Relaxed surfaces of Th2Fe3B6 (Cmmm)

Miller indices refer to the conventional cell with roughly a = 7.7 Å, b = 9.0 Å, c = 3.6 Å. A slab's termination, or an adsorbate's site, needn't be the most stable one. Unless it was free, the lattice is the bulk crystal's, which may come from another functional.

A (001) slab (36 B, 18 Fe and 12 Th atoms), relaxed in r2SCAN with the first 30 atoms held:
66
Lattice="7.728 0 0 0 9.0233 0 0 0 24.7516" pbc="T T F"
Th 0 1.951 6.531
Th 3.864 2.56 6.531
Th 3.864 6.463 6.531
Th 0 7.072 6.531
Fe 2.258 0 6.638
Fe 5.47 0 6.638
Fe 1.606 4.512 6.638
Fe 6.122 4.512 6.638
B 0.952 0 8.398
Fe 3.864 0 8.37
B 6.776 0 8.398
B 2.065 1.385 8.368
B 5.663 1.385 8.368
B 1.799 3.127 8.368
B 5.929 3.127 8.368
Fe 0 4.512 8.37
B 2.912 4.512 8.398
B 4.816 4.512 8.398
B 1.799 5.896 8.368
B 5.929 5.896 8.368
B 2.065 7.639 8.368
B 5.663 7.639 8.368
Fe 2.268 0 10.213
Fe 5.461 0 10.213
Th 0 1.926 10.213
Th 3.864 2.585 10.213
Fe 1.596 4.512 10.213
Fe 6.132 4.512 10.213
Th 3.864 6.438 10.213
Th 0 7.097 10.213
Fe 3.864 0 11.994
Fe 0 4.512 11.994
B 1.292 0 12.103
B 6.436 0 12.103
B 2.125 1.433 12.085
B 5.603 1.433 12.085
B 1.739 3.079 12.085
B 5.989 3.079 12.085
B 2.572 4.512 12.103
B 5.156 4.512 12.103
B 1.739 5.945 12.085
B 5.989 5.945 12.085
B 2.125 7.59 12.085
B 5.603 7.59 12.085
Fe 2.47 0 13.878
Fe 5.259 0 13.878
Fe 1.395 4.512 13.878
Fe 6.334 4.512 13.878
Th 0 1.815 14.044
Th 3.864 2.696 14.044
Th 3.864 6.327 14.044
Th 0 7.208 14.044
B 2.154 1.465 15.688
B 5.574 1.465 15.688
B 1.71 3.047 15.688
B 6.018 3.047 15.688
B 1.71 5.977 15.688
B 6.018 5.977 15.688
B 2.154 7.558 15.688
B 5.574 7.558 15.688
B 1.622 0 15.82
B 6.106 0 15.82
B 2.242 4.512 15.82
B 5.486 4.512 15.82
Fe 3.864 0 15.86
Fe 0 4.512 15.86

A (001) slab with O added as an adsorbate (36 B, 18 Fe, 1 O and 12 Th atoms, net moment 0.6 μB), relaxed in r2SCAN with the first 36 atoms held:
67
Lattice="7.728 0 0 0 9.0233 0 0 0 24.7516" pbc="T T F"
Fe 3.864 0 6.401
Fe 0 4.512 6.401
B 1.613 0 6.456
B 6.115 0 6.456
B 2.251 4.512 6.456
B 5.477 4.512 6.456
B 2.145 1.465 6.579
B 5.583 1.465 6.579
B 1.719 3.047 6.579
B 6.009 3.047 6.579
B 1.719 5.976 6.579
B 6.009 5.976 6.579
B 2.145 7.559 6.579
B 5.583 7.559 6.579
Th 0 1.841 8.235
Th 3.864 2.671 8.235
Th 3.864 6.352 8.235
Th 0 7.182 8.235
Fe 2.411 0 8.422
Fe 5.317 0 8.422
Fe 1.453 4.512 8.422
Fe 6.275 4.512 8.422
B 0.984 0 10.213
Fe 3.864 0 10.213
B 6.744 0 10.213
B 2.08 1.361 10.213
B 5.648 1.361 10.213
B 1.784 3.15 10.213
B 5.944 3.15 10.213
Fe 0 4.512 10.213
B 2.88 4.512 10.213
B 4.848 4.512 10.213
B 1.784 5.873 10.213
B 5.944 5.873 10.213
B 2.08 7.662 10.213
B 5.648 7.662 10.213
Fe 2.224 0.004 12.047
Fe 5.508 0.001 12.04
Th 0.006 1.951 12.02
Th 3.858 2.558 12.022
Fe 1.653 4.514 12.036
Fe 6.071 4.512 12.04
Th 3.864 6.464 12.021
Th 7.727 7.078 12.017
B 0.953 -0.001 13.847
B 5.667 1.361 13.799
Fe 0.004 4.51 13.803
B 6.81 9.016 13.839
B 2.057 1.391 13.904
B 1.805 3.122 13.9
B 5.915 3.11 13.876
B 2.896 4.509 13.863
B 4.802 4.509 13.856
B 1.794 5.901 13.851
B 5.926 5.895 13.852
B 2.067 7.635 13.864
B 5.662 7.643 13.886
Fe 3.854 9.017 13.85
Fe 6.189 4.542 15.524
Fe 1.521 4.531 15.588
Fe 2.279 9.003 15.583
Fe 5.474 8.972 15.559
Th 3.852 6.417 15.713
Th 0.002 7.055 15.703
Th 7.649 1.925 15.785
Th 3.961 2.535 15.796
O 5.666 1.42 16.793

A (001) slab (36 B, 18 Fe and 12 Th atoms), relaxed in r2SCAN with the first 36 atoms held:
66
Lattice="7.728 0 0 0 9.0233 0 0 0 24.7516" pbc="T T F"
Fe 3.864 0 6.401
Fe 0 4.512 6.401
B 1.613 0 6.456
B 6.115 0 6.456
B 2.251 4.512 6.456
B 5.477 4.512 6.456
B 2.145 1.465 6.579
B 5.583 1.465 6.579
B 1.719 3.047 6.579
B 6.009 3.047 6.579
B 1.719 5.976 6.579
B 6.009 5.976 6.579
B 2.145 7.559 6.579
B 5.583 7.559 6.579
Th 0 1.841 8.235
Th 3.864 2.671 8.235
Th 3.864 6.352 8.235
Th 0 7.182 8.235
Fe 2.411 0 8.422
Fe 5.317 0 8.422
Fe 1.453 4.512 8.422
Fe 6.275 4.512 8.422
B 0.984 0 10.213
Fe 3.864 0 10.213
B 6.744 0 10.213
B 2.08 1.361 10.213
B 5.648 1.361 10.213
B 1.784 3.15 10.213
B 5.944 3.15 10.213
Fe 0 4.512 10.213
B 2.88 4.512 10.213
B 4.848 4.512 10.213
B 1.784 5.873 10.213
B 5.944 5.873 10.213
B 2.08 7.662 10.213
B 5.648 7.662 10.213
Fe 2.217 0 12.04
Fe 5.512 0 12.04
Th 0 1.953 12.019
Th 3.864 2.558 12.019
Fe 1.651 4.512 12.042
Fe 6.076 4.512 12.04
Th 3.864 6.465 12.02
Th 0 7.071 12.019
Fe 3.864 0 13.84
Fe 7.726 4.511 13.833
B 0.948 0 13.854
B 6.78 0 13.854
B 2.063 1.385 13.871
B 5.665 1.385 13.872
B 1.802 3.126 13.87
B 5.926 3.125 13.87
B 2.917 4.512 13.857
B 4.812 4.512 13.857
B 1.802 5.897 13.872
B 5.926 5.898 13.871
B 2.063 7.638 13.872
B 5.665 7.638 13.871
Fe 2.297 0 15.583
Fe 5.432 0 15.583
Fe 1.559 4.511 15.579
Fe 6.169 4.511 15.581
Th -0.001 1.929 15.716
Th 3.863 2.578 15.717
Th 3.865 6.444 15.718
Th 0 7.094 15.717
